Relaxed structures: F-43m AlSb(110) on P63/mmc LiO(11-20)

3 cells of AlSb(110) on 2 of LiO(11-20), with [1-1-2] along [0001]; the film is strained by +0.6% and +0.1% in the plane and −0.1% along its normal. The learned potential PET-MAD placed the film on the substrate, for up to three pairs of terminations. DFT then relaxed up to 6 Å on each side of the interface, with the rest of the substrate held and the rest of the film rigid, and the same atoms of each slab alone.

The interface (33 Al, 88 Li, 88 O and 33 Sb atoms), relaxed in r2SCAN+rVV10:
242
Lattice="0 7.5624 0 -10.7403 0 0 0 0 53.76" pbc="T T F"
O -9.163 1.129 7.037
O -3.793 1.129 7.037
Li -7.5 1.89 6.986
Li -2.13 1.89 6.986
O -9.161 2.653 7.032
O -3.791 2.653 7.032
O -6.938 4.911 7.033
O -1.567 4.911 7.033
Li -8.604 5.669 6.986
Li -3.233 5.669 6.986
O -6.941 6.433 7.028
O -1.571 6.433 7.028
Li -5.371 0.001 7.194
Li -0.001 0.001 7.194
Li -10.738 3.781 7.196
Li -5.368 3.781 7.196
Li -8.059 0.004 8.502
Li -2.689 0.004 8.502
O -6.377 1.132 8.472
O -1.006 1.132 8.472
O -6.374 2.649 8.473
O -1.004 2.649 8.473
Li -8.053 3.78 8.504
Li -2.683 3.78 8.504
O -9.728 4.912 8.47
O -4.358 4.912 8.47
O -9.732 6.43 8.472
O -4.362 6.43 8.472
Li -9.923 1.892 8.575
Li -4.553 1.892 8.575
Li -6.184 5.673 8.573
Li -0.813 5.673 8.573
Li -5.374 0.002 10.137
Li -0.003 0.002 10.137
O -8.984 1.125 10.092
O -3.614 1.125 10.092
Li -7.198 1.89 10.074
Li -1.828 1.89 10.074
O -8.982 2.655 10.091
O -3.612 2.655 10.091
Li -5.371 3.781 10.137
Li -0.001 3.781 10.137
O -7.123 4.906 10.091
O -1.753 4.906 10.091
Li -8.912 5.672 10.074
Li -3.542 5.672 10.074
O -7.125 6.437 10.091
O -1.755 6.437 10.091
Li -8.055 0 11.621
Li -2.685 0 11.621
O -6.265 1.121 11.621
O -0.895 1.121 11.621
Li -9.845 1.891 11.621
Li -4.475 1.891 11.621
O -6.265 2.66 11.621
O -0.895 2.66 11.621
Li -8.055 3.781 11.621
Li -2.685 3.781 11.621
O -9.845 4.902 11.621
O -4.475 4.902 11.621
Li -6.265 5.672 11.621
Li -0.895 5.672 11.621
O -9.845 6.441 11.621
O -4.475 6.441 11.621
Li -5.37 0 13.171
Li 0 0 13.171
O -8.95 1.121 13.171
O -3.58 1.121 13.171
Li -7.16 1.891 13.171
Li -1.79 1.891 13.171
O -8.95 2.66 13.171
O -3.58 2.66 13.171
Li -5.37 3.781 13.171
Li 0 3.781 13.171
O -7.16 4.902 13.171
O -1.79 4.902 13.171
Li -8.95 5.672 13.171
Li -3.58 5.672 13.171
O -7.16 6.441 13.171
O -1.79 6.441 13.171
Li -8.055 0 14.721
Li -2.685 0 14.721
O -6.265 1.121 14.721
O -0.895 1.121 14.721
Li -9.845 1.891 14.721
Li -4.475 1.891 14.721
O -6.265 2.66 14.721
O -0.895 2.66 14.721
Li -8.055 3.781 14.721
Li -2.685 3.781 14.721
O -9.845 4.902 14.721
O -4.475 4.902 14.721
Li -6.265 5.672 14.721
Li -0.895 5.672 14.721
O -9.845 6.441 14.721
O -4.475 6.441 14.721
Li -5.37 0 16.272
Li 0 0 16.272
O -8.95 1.121 16.272
O -3.58 1.121 16.272
Li -7.16 1.891 16.272
Li -1.79 1.891 16.272
O -8.95 2.66 16.272
O -3.58 2.66 16.272
Li -5.37 3.781 16.272
Li 0 3.781 16.272
O -7.16 4.902 16.272
O -1.79 4.902 16.272
Li -8.95 5.672 16.272
Li -3.58 5.672 16.272
O -7.16 6.441 16.272
O -1.79 6.441 16.272
Li -8.055 0 17.822
Li -2.685 0 17.822
O -6.265 1.121 17.822
O -0.895 1.121 17.822
Li -9.845 1.891 17.822
Li -4.475 1.891 17.822
O -6.265 2.66 17.822
O -0.895 2.66 17.822
Li -8.055 3.781 17.822
Li -2.685 3.781 17.822
O -9.845 4.902 17.822
O -4.475 4.902 17.822
Li -6.265 5.672 17.822
Li -0.895 5.672 17.822
O -9.845 6.441 17.822
O -4.475 6.441 17.822
O -8.983 1.116 19.341
O -7.11 4.886 19.34
O -1.785 4.913 19.313
O -1.793 6.44 19.308
Li -10.738 7.561 19.321
O -3.603 1.117 19.373
Li -7.173 1.827 19.374
Li -1.821 1.917 19.395
O -8.973 2.642 19.39
O -3.603 2.646 19.426
Li -10.729 3.824 19.35
Li -5.359 3.778 19.381
Li -8.9 5.685 19.359
Li -3.592 5.673 19.379
Li -5.385 7.523 19.411
O -7.117 6.407 19.453
Li -7.975 3.832 20.745
Li -0.794 5.7 20.802
O -6.306 1.029 20.935
Li -4.518 1.78 20.921
Li -9.992 1.927 20.85
O -6.269 2.559 20.939
Li -2.618 3.95 20.925
O -9.762 4.844 20.889
O -4.414 4.899 20.95
O -9.754 6.364 20.899
Li -2.614 7.508 20.856
Li -8.249 0.039 21.027
O -1.007 1.151 20.958
O -1.014 2.674 21.044
O -4.442 6.425 21.023
Li -6.228 5.662 21.055
O -9.134 1.248 22.268
Li -7.295 1.833 22.334
O -7.026 4.495 22.343
O -1.703 5.045 22.267
O -1.596 6.55 22.257
Li -10.623 7.478 22.265
Li -5.282 3.78 22.442
O -3.727 1.241 22.544
Li -0.254 3.965 22.474
Li -3.29 5.853 22.509
Li -1.941 1.709 22.567
Li -8.875 4.99 22.696
Li -5.204 0.106 22.872
O -7.24 5.86 22.993
O -3.795 2.65 23.107
O -9.671 3.721 23.68
Al -9.37 2.047 23.805
Al -6.884 5.83 24.798
Sb -7.245 0.881 24.858
Al -3.465 2.897 24.902
Sb -4.265 5.47 24.908
Sb -0.87 1.886 25.299
Al -10.663 4.134 26.749
Sb -8.015 4.463 26.843
Sb -0.909 6.958 26.917
Sb -4.373 1.791 27.142
Al -3.567 6.808 27.082
Al -7.002 1.998 27.155
Al -10.717 0.649 29.143
Sb -0.796 3.228 29.148
Al -7.181 5.68 29.116
Sb -8.041 0.656 29.192
Al -3.453 3.157 29.211
Sb -4.489 5.617 29.241
Al -7.112 1.917 31.345
Sb -4.433 1.915 31.345
Al -10.692 4.438 31.345
Sb -8.013 4.436 31.345
Al -3.532 6.958 31.345
Sb -0.853 6.957 31.345
Al -10.692 0.656 33.522
Sb -8.013 0.655 33.522
Al -3.532 3.177 33.522
Sb -0.853 3.176 33.522
Al -7.112 5.698 33.522
Sb -4.433 5.697 33.522
Al -7.112 1.917 35.699
Sb -4.433 1.915 35.699
Al -10.692 4.438 35.699
Sb -8.013 4.436 35.699
Al -3.532 6.958 35.699
Sb -0.853 6.957 35.699
Al -10.692 0.656 37.875
Sb -8.013 0.655 37.876
Al -3.532 3.177 37.875
Sb -0.853 3.176 37.876
Al -7.112 5.698 37.875
Sb -4.433 5.697 37.876
Al -7.112 1.917 40.052
Sb -4.433 1.915 40.053
Al -10.692 4.438 40.052
Sb -8.013 4.436 40.053
Al -3.532 6.958 40.052
Sb -0.853 6.957 40.053
Al -10.68 0.672 42.207
Al -3.52 3.193 42.207
Al -7.1 5.714 42.207
Sb -7.994 0.678 42.251
Sb -0.834 3.199 42.251
Sb -4.414 5.72 42.251
Sb -4.44 1.901 44.367
Sb -8.021 4.422 44.367
Sb -0.86 6.942 44.367
Al -7.124 1.898 44.497
Al -10.704 4.419 44.497
Al -3.544 6.94 44.497
Al -10.423 1.059 46.019
Al -3.263 3.579 46.019
Al -6.843 6.1 46.019
Sb -7.911 0.819 46.815
Sb -0.75 3.34 46.815
Sb -4.331 5.861 46.815

The strained slab of F-43m AlSb(110) alone (33 Al and 33 Sb atoms), relaxed in r2SCAN+rVV10:
66
Lattice="0 7.5624 0 -10.7403 0 0 0 0 35.84" pbc="T T F"
Sb -7.907 0.842 6.805
Sb -0.747 3.361 6.805
Sb -4.327 5.883 6.804
Al -10.42 1.078 7.6
Al -3.26 3.601 7.6
Al -6.84 6.122 7.601
Al -7.121 1.918 9.125
Al -10.702 4.437 9.125
Al -3.541 6.959 9.125
Sb -4.437 1.921 9.253
Sb -8.017 4.442 9.253
Sb -0.857 6.962 9.253
Al -10.677 0.692 11.413
Sb -7.992 0.697 11.37
Al -3.517 3.214 11.413
Sb -0.833 3.217 11.37
Al -7.097 5.735 11.413
Sb -4.412 5.739 11.37
Al -7.109 1.936 13.566
Sb -4.43 1.934 13.566
Al -10.69 4.457 13.566
Sb -8.01 4.455 13.566
Al -3.529 6.977 13.566
Sb -0.85 6.976 13.566
Al -10.69 0.675 15.742
Sb -8.01 0.674 15.743
Al -3.529 3.196 15.742
Sb -0.85 3.195 15.743
Al -7.109 5.717 15.742
Sb -4.43 5.716 15.743
Al -7.109 1.936 17.919
Sb -4.43 1.934 17.92
Al -10.69 4.457 17.919
Sb -8.01 4.455 17.92
Al -3.529 6.977 17.919
Sb -0.85 6.976 17.92
Al -10.69 0.675 20.096
Sb -8.01 0.674 20.097
Al -3.529 3.196 20.096
Sb -0.85 3.195 20.097
Al -7.109 5.717 20.096
Sb -4.43 5.716 20.097
Al -7.109 1.936 22.273
Sb -4.43 1.934 22.274
Al -10.69 4.457 22.273
Sb -8.01 4.455 22.274
Al -3.529 6.977 22.273
Sb -0.85 6.976 22.274
Al -10.678 0.691 24.428
Al -3.518 3.212 24.428
Al -7.098 5.733 24.428
Sb -7.991 0.697 24.471
Sb -0.831 3.218 24.471
Sb -4.411 5.739 24.471
Sb -4.438 1.92 26.588
Sb -8.018 4.441 26.588
Sb -0.858 6.962 26.588
Al -7.122 1.917 26.718
Al -10.702 4.438 26.718
Al -3.541 6.959 26.718
Al -10.421 1.078 28.24
Al -3.261 3.599 28.24
Al -6.841 6.119 28.24
Sb -7.908 0.838 29.036
Sb -0.748 3.359 29.036
Sb -4.328 5.88 29.036
